Relaxed point defects in AlGaB2O6 (R-3)

Each is one defect in a periodic cell, named by the atoms that it adds and removes. Nearby atoms may have rearranged, and its site needn't be the most stable one. Unless it was free, the lattice is the bulk crystal's, which may come from another functional.

F in place of one O atom (Al11B22FGa11O65, charge +1), loosely relaxed in r2SCAN:
110
Lattice="-2.2594 -1.3045 9.3132 -9.0378 2.609 -4.6566 2.2594 -9.1314 -4.6566" pbc="T T T"
Ga -6.778 -3.886 -7.007
O -2.967 -7.734 -5.82
B -6.927 -6.521 -5.783
F -5.48 -6.465 -5.772
B -2.297 -6.522 -5.797
O -3.032 -5.353 -5.775
O -7.522 -5.333 -5.785
O -5.168 -3.841 -5.774
O -7.658 -2.578 -5.801
Al -6.773 -1.33 -4.687
Al -4.45 -5.106 -4.542
O -5.854 -0.087 -3.585
O 0.717 -9.007 -3.507
O -1.385 -7.865 -3.528
B -4.52 -7.815 -3.533
B -0.006 -7.83 -3.519
O -3.866 -6.597 -3.539
O 0.651 -6.618 -3.522
O -6.043 -5.087 -3.537
O -1.532 -5.081 -3.514
O -8.152 -3.954 -3.518
B -6.776 -3.912 -3.521
O -3.602 -3.916 -3.468
B -2.22 -3.892 -3.49
O -6.114 -2.706 -3.523
O -8.302 -1.178 -3.528
O -8.367 1.208 -3.495
Ga -6.694 1.171 -2.469
Ga -6.778 -6.523 -2.318
Ga -2.252 -6.523 -2.321
Ga -4.517 -2.591 -2.306
O -7.495 -0.11 -1.165
O -0.879 -9.093 -1.138
O -2.981 -7.96 -1.141
O -5.171 -6.432 -1.138
O -0.659 -6.43 -1.129
B -9.04 -5.216 -1.133
O -7.661 -5.183 -1.13
B -4.52 -5.215 -1.131
O -3.142 -5.182 -1.133
B -0.002 -5.22 -1.14
O -5.245 -4.042 -1.136
O -0.717 -4.044 -1.136
O -7.433 -2.509 -1.138
O -2.908 -2.511 -1.13
B -6.782 -1.3 -1.142
O -5.404 -1.252 -1.149
B -2.255 -1.298 -1.132
O -0.877 -1.262 -1.125
O -2.986 -0.126 -1.135
O -9.71 1.388 -1.139
Al -4.512 -7.827 -0.01
Al -0.038 -7.813 0.026
Al -6.779 -3.917 -0.002
Al -2.257 -3.914 -0.001
Al -9.036 -0.017 0.008
Al -4.523 0.005 -0.004
Al -0.002 0.001 0.004
O 0.662 -9.213 1.133
O -1.55 -7.694 1.149
O -3.646 -6.562 1.141
B -2.268 -6.517 1.145
O -6.128 -5.324 1.138
O -1.608 -5.308 1.14
O -8.314 -3.782 1.128
O -3.796 -3.784 1.133
O -5.9 -2.652 1.13
B -9.036 -2.605 1.13
B -4.525 -2.617 1.127
O -1.369 -2.648 1.138
B 0.007 -2.619 1.141
O -8.377 -1.393 1.128
O -3.881 -1.397 1.122
O -6.058 0.146 1.128
O -8.157 1.291 1.09
O -6.058 -7.715 1.153
O -8.157 -6.584 1.188
B -6.779 -6.535 1.153
Ga -2.26 -9.131 2.337
Ga -4.519 -5.215 2.325
Ga -0.001 -5.219 2.329
Ga -6.773 -1.305 2.322
Ga -2.309 -1.324 2.296
O -0.654 -9.039 3.53
O -3.181 -7.787 3.52
O -0.727 -6.654 3.519
O -2.917 -5.128 3.519
B -6.767 -3.925 3.515
O -5.391 -3.886 3.525
B -2.257 -3.917 3.517
O -0.879 -3.873 3.521
O -7.494 -2.758 3.502
O -2.979 -2.742 3.514
O -9.686 -1.213 3.52
O -5.173 -1.217 3.517
B -9.032 0 3.511
O -7.655 0.045 3.504
B -4.517 -0.003 3.516
O -9.757 1.174 3.529
Al -2.263 -6.524 4.653
Al -4.497 -2.612 4.655
O -1.373 -5.258 5.79
O -3.824 -3.994 5.799
O -6.02 -2.493 5.786
O -1.524 -2.466 5.794
B -6.732 -1.326 5.754
O -3.629 -1.337 5.794
B -2.255 -1.297 5.796
O -6.116 -0.099 5.783
Ga -2.24 -3.905 6.992

F in place of one O atom (Al11B22FGa11O65, charge -1), relaxed in r2SCAN:
110
Lattice="-2.2594 -1.3045 9.3132 -9.0378 2.609 -4.6566 2.2594 -9.1314 -4.6566" pbc="T T T"
Ga -6.757 -3.959 -7
B -6.576 -6.659 -6.072
O -7.39 -5.436 -5.949
B -2.301 -6.548 -5.757
O -7.636 -2.576 -5.799
O -2.942 -7.737 -5.719
O -3.031 -5.361 -5.748
O -5.158 -3.84 -5.731
F -5.503 -6.384 -5.055
Al -6.768 -1.29 -4.655
Al -4.456 -5.117 -4.474
O -8.475 1.112 -3.853
O 0.724 -9.022 -3.579
O 0.664 -6.629 -3.553
O -1.363 -7.874 -3.502
B 0.012 -7.843 -3.541
O -1.529 -5.077 -3.504
O -8.145 -3.952 -3.55
B -6.776 -3.87 -3.459
B -2.221 -3.89 -3.48
O -6.122 -2.658 -3.499
O -8.333 -1.204 -3.535
O -3.818 -1.152 -3.504
O -5.94 -0.015 -3.523
B -4.496 -7.84 -3.441
O -3.836 -6.615 -3.406
O -3.599 -3.904 -3.439
O -6.02 -4.992 -3.334
Ga -7.078 1.453 -2.42
Ga -6.755 -6.521 -2.329
Ga -2.227 -6.538 -2.301
Ga -4.538 -2.567 -2.284
O -0.85 -9.1 -1.155
B -9.035 -5.217 -1.157
B -2.278 -1.303 -1.168
O -0.912 -1.255 -1.232
O -2.953 -7.966 -1.109
O -5.159 -6.418 -1.111
O -0.609 -6.446 -1.148
O -7.661 -5.175 -1.144
B -4.508 -5.211 -1.104
O -3.127 -5.182 -1.113
B 0.029 -5.221 -1.139
O -0.71 -4.052 -1.136
O -5.214 -4.028 -1.077
O -7.428 -2.545 -1.144
O -2.925 -2.52 -1.134
B -6.797 -1.307 -1.111
O -5.414 -1.264 -1.11
O -7.532 -0.175 -1.063
O -2.997 -0.128 -1.149
O -9.662 1.338 -1.144
Al 0.099 -7.86 -0.058
Al -4.506 -7.828 0.008
Al -6.775 -3.91 0.009
Al -2.282 -3.931 0.005
Al -9.031 -0.018 0.008
Al -4.532 0.015 0.001
O -6.036 -7.654 1.04
O -8.137 -6.546 1.034
B -0.057 -2.666 1.012
O 0.695 -9.228 1.102
O -1.511 -7.708 1.12
B -6.762 -6.505 1.066
B -2.239 -6.541 1.134
O -1.598 -5.324 1.13
O -8.312 -3.805 1.146
O -1.431 -2.702 1.121
B -9.037 -2.632 1.145
O -8.379 -1.427 1.142
O -3.858 -1.403 1.141
O -3.62 -6.571 1.15
O -6.124 -5.282 1.156
O -3.806 -3.795 1.16
O -5.896 -2.646 1.157
B -4.516 -2.612 1.154
O -6.029 0.123 1.183
O -8.129 1.2 1.253
Ga -2.279 -9.116 2.31
Ga -4.528 -5.245 2.348
Ga -0.005 -5.219 2.328
Ga -6.771 -1.313 2.34
Ga -2.224 -1.325 2.324
O -9.653 -1.233 3.449
O -0.657 -9.038 3.472
O -3.168 -7.782 3.523
O -0.728 -6.659 3.51
O -2.928 -5.141 3.526
B -6.771 -3.927 3.545
B -2.269 -3.927 3.521
O -0.895 -3.905 3.524
O -7.489 -2.753 3.524
O -2.984 -2.751 3.522
O -5.155 -1.212 3.534
B -9.018 -0.006 3.49
O -7.64 0.025 3.537
B -4.49 -0.006 3.529
O -9.754 1.161 3.466
O -5.394 -3.884 3.551
Al -2.264 -6.539 4.65
Al -4.522 -2.597 4.666
O -1.377 -5.276 5.788
O -3.839 -3.987 5.795
O -1.532 -2.481 5.775
B -6.83 -1.284 5.818
O -3.623 -1.325 5.765
B -2.243 -1.3 5.765
O -6.143 -0.085 5.809
Ga -2.234 -3.911 6.974
Al -2.278 -1.308 9.229

F in place of one O atom (Al11B22FGa11O65, atomic moments summing to 0.8 μB), loosely relaxed in r2SCAN:
110
Lattice="-2.2594 -1.3045 9.3132 -9.0378 2.609 -4.6566 2.2594 -9.1314 -4.6566" pbc="T T T"
Ga -6.76 -3.899 -7.003
B -2.255 -6.535 -5.752
O -3.02 -5.372 -5.781
O -7.568 -5.31 -5.791
O -5.165 -3.834 -5.765
O -7.661 -2.579 -5.805
O -2.845 -7.75 -5.701
B -6.936 -6.483 -5.73
F -5.539 -6.336 -5.547
Al -6.777 -1.325 -4.689
Al -4.463 -5.125 -4.544
O -8.449 1.18 -3.681
O -5.852 -0.096 -3.622
O 0.724 -9.003 -3.517
O -1.364 -7.866 -3.486
B -4.513 -7.824 -3.525
B 0.008 -7.825 -3.505
O -3.867 -6.599 -3.516
O 0.667 -6.614 -3.516
O -6.05 -5.061 -3.485
O -1.531 -5.082 -3.518
O -8.162 -3.946 -3.511
B -6.786 -3.898 -3.5
O -3.607 -3.916 -3.475
B -2.225 -3.896 -3.498
O -6.123 -2.693 -3.521
O -8.315 -1.175 -3.529
Ga -6.734 1.218 -2.476
Ga -6.773 -6.523 -2.323
Ga -2.254 -6.523 -2.326
Ga -9.034 -2.6 -2.322
Ga -4.532 -2.583 -2.303
O -5.157 -6.419 -1.177
B -2.261 -1.311 -1.155
O -0.89 -1.263 -1.182
O -9.675 1.408 -1.157
O -0.876 -9.097 -1.133
O -2.969 -7.959 -1.134
O -0.668 -6.42 -1.125
B -9.038 -5.223 -1.133
O -7.66 -5.201 -1.119
B -4.512 -5.209 -1.146
O -3.134 -5.177 -1.139
B -0.004 -5.213 -1.138
O -5.234 -4.038 -1.131
O -0.719 -4.037 -1.138
O -7.427 -2.568 -1.139
O -2.919 -2.521 -1.139
B -6.796 -1.338 -1.094
O -5.413 -1.264 -1.137
O -2.978 -0.137 -1.133
O -7.536 -0.209 -1.043
Al -4.501 -7.812 -0.033
Al -0.044 -7.802 0.026
Al -6.774 -3.924 0
Al -2.271 -3.922 -0.003
Al -9.025 -0.031 0.012
Al -4.516 0.004 0.009
O -6.01 -7.646 0.987
O 0.663 -9.212 1.118
O -3.635 -6.555 1.134
B -6.756 -6.521 1.103
B -2.262 -6.514 1.149
O -6.132 -5.288 1.146
O -1.602 -5.308 1.142
O -8.315 -3.795 1.134
O -3.806 -3.787 1.134
O -1.413 -2.677 1.134
B -9.038 -2.62 1.142
O -5.903 -2.646 1.132
B -4.527 -2.616 1.132
B -0.033 -2.626 1.072
O -3.874 -1.401 1.131
O -8.152 1.275 1.116
O -1.545 -7.693 1.151
O -8.139 -6.604 1.192
O -8.387 -1.413 1.157
O -6.046 0.141 1.162
Ga -2.278 -9.129 2.342
Ga -4.525 -5.236 2.325
Ga -6.773 -1.307 2.324
Ga -2.283 -1.32 2.294
O -0.657 -9.043 3.521
O -3.131 -7.758 3.521
O -0.717 -6.657 3.522
O -2.921 -5.127 3.517
B -6.766 -3.922 3.515
O -5.39 -3.888 3.525
B -2.266 -3.916 3.512
O -0.891 -3.877 3.52
O -7.492 -2.759 3.494
O -2.982 -2.737 3.51
O -9.673 -1.221 3.486
O -5.171 -1.215 3.522
B -9.029 -0.001 3.491
O -7.652 0.045 3.487
B -4.512 -0.005 3.521
O -9.765 1.167 3.479
Al -2.252 -6.521 4.652
Al -4.501 -2.609 4.652
B -6.744 -1.326 5.748
O -1.376 -5.263 5.79
O -3.832 -3.996 5.788
O -6.019 -2.493 5.79
O -1.529 -2.468 5.771
O -3.629 -1.331 5.787
B -2.255 -1.296 5.781
O -6.127 -0.096 5.787
Ga -2.242 -3.904 6.982
Al -2.267 -1.314 9.289
